Relaxed structures from a DFT study of the reaction F* + H* → HF (ligand's removal by adsorbed hydrogen; following HF → F* + H*) on bare Mo(110)

They can include metastable forms and reference structures, such as a clean host or a free molecule. Learned potentials proposed many of the starting structures, and made any amorphous part.

A slab (Mo64), relaxed in r2SCAN+rVV10 with the first 32 atoms held:
64
Lattice="10.8912 0 0 -3.6304 10.2683 0 0 0 20" pbc="T T F"
Mo 0.908 1.284 6
Mo 3.63 1.284 6
Mo 6.353 1.284 6
Mo 9.076 1.284 6
Mo 0 3.851 6
Mo 2.723 3.851 6
Mo 5.446 3.851 6
Mo 8.168 3.851 6
Mo -0.908 6.418 6
Mo 1.815 6.418 6
Mo 4.538 6.418 6
Mo 7.261 6.418 6
Mo -1.815 8.985 6
Mo 0.908 8.985 6
Mo 3.63 8.985 6
Mo 6.353 8.985 6
Mo 0 0 8.223
Mo 2.723 0 8.223
Mo 5.446 0 8.223
Mo 8.168 0 8.223
Mo -0.908 2.567 8.223
Mo 1.815 2.567 8.223
Mo 4.538 2.567 8.223
Mo 7.261 2.567 8.223
Mo -1.815 5.134 8.223
Mo 0.908 5.134 8.223
Mo 3.63 5.134 8.223
Mo 6.353 5.134 8.223
Mo -2.723 7.701 8.223
Mo 0 7.701 8.223
Mo 2.723 7.701 8.223
Mo 5.446 7.701 8.223
Mo 0.908 1.283 10.455
Mo 3.631 1.283 10.455
Mo 6.354 1.284 10.455
Mo 9.076 1.283 10.455
Mo 0 3.851 10.455
Mo 2.722 3.851 10.455
Mo 5.445 3.85 10.455
Mo 8.169 3.851 10.454
Mo -0.908 6.419 10.454
Mo 1.814 6.419 10.455
Mo 4.538 6.417 10.455
Mo 7.261 6.417 10.456
Mo -1.815 8.985 10.456
Mo 0.907 8.985 10.454
Mo 3.63 8.985 10.455
Mo 6.353 8.984 10.454
Mo 0 -0.001 12.586
Mo 2.725 0 12.587
Mo 5.445 0 12.588
Mo 8.168 0.001 12.586
Mo 1.813 2.567 12.585
Mo 4.538 2.566 12.586
Mo 7.261 2.568 12.585
Mo 9.982 2.568 12.587
Mo -1.815 5.135 12.587
Mo 0.907 5.134 12.586
Mo 3.63 5.134 12.586
Mo 6.353 5.133 12.588
Mo -2.724 7.701 12.588
Mo 0.001 7.702 12.585
Mo 2.722 7.703 12.587
Mo 5.447 7.7 12.585

A slab (FHMo64), relaxed in r2SCAN+rVV10 with the first 32 atoms held:
66
Lattice="10.8912 0 0 -3.6304 10.2683 0 0 0 20" pbc="T T F"
Mo 0.908 1.284 6
Mo 3.63 1.284 6
Mo 6.353 1.284 6
Mo 9.076 1.284 6
Mo 0 3.851 6
Mo 2.723 3.851 6
Mo 5.446 3.851 6
Mo 8.168 3.851 6
Mo -0.908 6.418 6
Mo 1.815 6.418 6
Mo 4.538 6.418 6
Mo 7.261 6.418 6
Mo -1.815 8.985 6
Mo 0.908 8.985 6
Mo 3.63 8.985 6
Mo 6.353 8.985 6
Mo 0 0 8.223
Mo 2.723 0 8.223
Mo 5.446 0 8.223
Mo 8.168 0 8.223
Mo -0.908 2.567 8.223
Mo 1.815 2.567 8.223
Mo 4.538 2.567 8.223
Mo 7.261 2.567 8.223
Mo -1.815 5.134 8.223
Mo 0.908 5.134 8.223
Mo 3.63 5.134 8.223
Mo 6.353 5.134 8.223
Mo -2.723 7.701 8.223
Mo 0 7.701 8.223
Mo 2.723 7.701 8.223
Mo 5.446 7.701 8.223
Mo 6.36 1.282 10.45
Mo 8.162 3.849 10.443
Mo -0.909 6.413 10.439
Mo 1.81 6.425 10.438
Mo 0.908 8.987 10.448
Mo 3.639 8.983 10.45
Mo 0.901 1.281 10.453
Mo 3.633 1.286 10.461
Mo 9.073 1.282 10.454
Mo -0.001 3.848 10.452
Mo 5.454 3.846 10.466
Mo 2.721 3.854 10.466
Mo 4.545 6.423 10.47
Mo 7.249 6.42 10.469
Mo -1.817 8.985 10.46
Mo 6.345 8.991 10.455
Mo -0.003 0.019 12.584
Mo 2.732 0.014 12.586
Mo 4.561 2.539 12.599
Mo -0.907 2.577 12.582
Mo 1.805 2.556 12.619
Mo 7.244 2.59 12.593
Mo 3.543 5.119 12.575
Mo 6.428 5.121 12.644
Mo 9.062 5.141 12.579
Mo 0.868 5.16 12.577
Mo -2.683 7.732 12.554
Mo 0.008 7.698 12.586
Mo 2.7 7.702 12.581
Mo 5.385 7.7 12.65
Mo 4.557 10.241 12.586
Mo 1.82 10.266 12.581
H 3.267 3.448 13.704
F 5.74 6.319 14.241

A slab (FHMo64), relaxed in r2SCAN+rVV10 with the first 32 atoms held:
66
Lattice="10.8912 0 0 -3.6304 10.2683 0 0 0 20" pbc="T T F"
Mo 0.908 1.284 6
Mo 3.63 1.284 6
Mo 6.353 1.284 6
Mo 9.076 1.284 6
Mo 0 3.851 6
Mo 2.723 3.851 6
Mo 5.446 3.851 6
Mo 8.168 3.851 6
Mo -0.908 6.418 6
Mo 1.815 6.418 6
Mo 4.538 6.418 6
Mo 7.261 6.418 6
Mo -1.815 8.985 6
Mo 0.908 8.985 6
Mo 3.63 8.985 6
Mo 6.353 8.985 6
Mo 0 0 8.223
Mo 2.723 0 8.223
Mo 5.446 0 8.223
Mo 8.168 0 8.223
Mo -0.908 2.567 8.223
Mo 1.815 2.567 8.223
Mo 4.538 2.567 8.223
Mo 7.261 2.567 8.223
Mo -1.815 5.134 8.223
Mo 0.908 5.134 8.223
Mo 3.63 5.134 8.223
Mo 6.353 5.134 8.223
Mo -2.723 7.701 8.223
Mo 0 7.701 8.223
Mo 2.723 7.701 8.223
Mo 5.446 7.701 8.223
Mo 0.91 1.287 10.45
Mo 9.08 1.282 10.45
Mo 2.717 3.858 10.443
Mo 1.812 6.421 10.449
Mo 7.269 6.416 10.448
Mo 0.912 8.975 10.449
Mo 6.355 8.983 10.447
Mo 3.638 1.278 10.459
Mo 6.353 1.281 10.472
Mo 5.448 3.841 10.471
Mo 8.178 3.847 10.454
Mo -0.001 3.853 10.454
Mo -0.908 6.418 10.457
Mo 4.532 6.415 10.452
Mo -1.813 8.986 10.455
Mo 3.628 8.981 10.451
Mo 0.011 0.002 12.59
Mo 7.336 2.519 12.618
Mo 1.837 2.563 12.582
Mo 4.471 2.593 12.631
Mo 9.959 2.564 12.59
Mo 0.916 5.129 12.579
Mo 3.626 5.137 12.597
Mo 6.374 5.143 12.593
Mo 9.069 5.131 12.595
Mo -2.71 7.682 12.582
Mo 0.001 7.71 12.586
Mo 2.718 7.729 12.584
Mo 5.439 7.701 12.584
Mo 4.615 10.211 12.586
Mo -0.918 10.265 12.572
Mo 1.852 10.251 12.623
H 4.926 4.289 13.709
F 5.762 1.702 14.083

A slab (FHMo64), relaxed in r2SCAN+rVV10 with the first 32 atoms held:
66
Lattice="10.8912 0 0 -3.6304 10.2683 0 0 0 20" pbc="T T F"
Mo 0.908 1.284 6
Mo 3.63 1.284 6
Mo 6.353 1.284 6
Mo 9.076 1.284 6
Mo 0 3.851 6
Mo 2.723 3.851 6
Mo 5.446 3.851 6
Mo 8.168 3.851 6
Mo -0.908 6.418 6
Mo 1.815 6.418 6
Mo 4.538 6.418 6
Mo 7.261 6.418 6
Mo -1.815 8.985 6
Mo 0.908 8.985 6
Mo 3.63 8.985 6
Mo 6.353 8.985 6
Mo 0 0 8.223
Mo 2.723 0 8.223
Mo 5.446 0 8.223
Mo 8.168 0 8.223
Mo -0.908 2.567 8.223
Mo 1.815 2.567 8.223
Mo 4.538 2.567 8.223
Mo 7.261 2.567 8.223
Mo -1.815 5.134 8.223
Mo 0.908 5.134 8.223
Mo 3.63 5.134 8.223
Mo 6.353 5.134 8.223
Mo -2.723 7.701 8.223
Mo 0 7.701 8.223
Mo 2.723 7.701 8.223
Mo 5.446 7.701 8.223
Mo 6.356 1.28 10.45
Mo 9.078 1.283 10.445
Mo -0.002 3.858 10.445
Mo 1.809 6.421 10.437
Mo 3.629 8.98 10.447
Mo 0.91 1.287 10.459
Mo 3.637 1.273 10.456
Mo 2.728 3.852 10.471
Mo 5.451 3.851 10.47
Mo 8.17 3.852 10.45
Mo -0.909 6.418 10.453
Mo 4.542 6.409 10.467
Mo 7.271 6.414 10.451
Mo -1.815 8.98 10.454
Mo 0.907 8.982 10.451
Mo 6.355 8.982 10.456
Mo 0.007 -0.001 12.582
Mo 5.467 0.008 12.58
Mo 4.593 2.515 12.642
Mo 7.328 2.511 12.583
Mo -0.904 2.569 12.589
Mo 1.778 2.572 12.585
Mo 0.926 5.123 12.588
Mo 6.389 5.096 12.618
Mo 9.04 5.134 12.584
Mo 3.553 5.189 12.608
Mo -2.715 7.706 12.585
Mo 0.011 7.705 12.578
Mo 2.744 7.683 12.587
Mo 5.455 7.716 12.572
Mo -0.889 10.266 12.612
Mo 4.545 10.26 12.592
H 3.075 1.675 13.701
F 4.825 4.323 14.072

A slab (FHMo64), relaxed in r2SCAN+rVV10 with the first 32 atoms held:
66
Lattice="10.8912 0 0 -3.6304 10.2683 0 0 0 22.5" pbc="T T F"
Mo 0.908 1.284 6
Mo 3.63 1.284 6
Mo 6.353 1.284 6
Mo 9.076 1.284 6
Mo 0 3.851 6
Mo 2.723 3.851 6
Mo 5.446 3.851 6
Mo 8.168 3.851 6
Mo -0.908 6.418 6
Mo 1.815 6.418 6
Mo 4.538 6.418 6
Mo 7.261 6.418 6
Mo -1.815 8.985 6
Mo 0.908 8.985 6
Mo 3.63 8.985 6
Mo 6.353 8.985 6
Mo 0 0 8.223
Mo 2.723 0 8.223
Mo 5.446 0 8.223
Mo 8.168 0 8.223
Mo -0.908 2.567 8.223
Mo 1.815 2.567 8.223
Mo 4.538 2.567 8.223
Mo 7.261 2.567 8.223
Mo -1.815 5.134 8.223
Mo 0.908 5.134 8.223
Mo 3.63 5.134 8.223
Mo 6.353 5.134 8.223
Mo -2.723 7.701 8.223
Mo 0 7.701 8.223
Mo 2.723 7.701 8.223
Mo 5.446 7.701 8.223
Mo 6.356 1.28 10.45
Mo 9.078 1.284 10.445
Mo -0.002 3.858 10.446
Mo 1.809 6.421 10.437
Mo 3.629 8.98 10.448
Mo 0.91 1.287 10.459
Mo 3.637 1.273 10.456
Mo 2.728 3.852 10.471
Mo 5.451 3.851 10.471
Mo 8.17 3.852 10.451
Mo -0.909 6.418 10.453
Mo 4.542 6.409 10.467
Mo 7.271 6.414 10.451
Mo -1.815 8.98 10.455
Mo 0.907 8.982 10.451
Mo 6.354 8.981 10.457
Mo 0.006 0 12.583
Mo 5.468 0.008 12.58
Mo 4.593 2.515 12.642
Mo 7.327 2.512 12.583
Mo -0.903 2.568 12.589
Mo 1.778 2.571 12.586
Mo 0.926 5.123 12.589
Mo 6.389 5.098 12.619
Mo 9.041 5.134 12.584
Mo 3.553 5.189 12.608
Mo -2.714 7.706 12.585
Mo 0.011 7.705 12.578
Mo 2.745 7.683 12.587
Mo 5.457 7.715 12.572
Mo -0.888 10.265 12.612
Mo 4.545 10.261 12.592
H 3.075 1.675 13.7
F 4.827 4.323 14.073
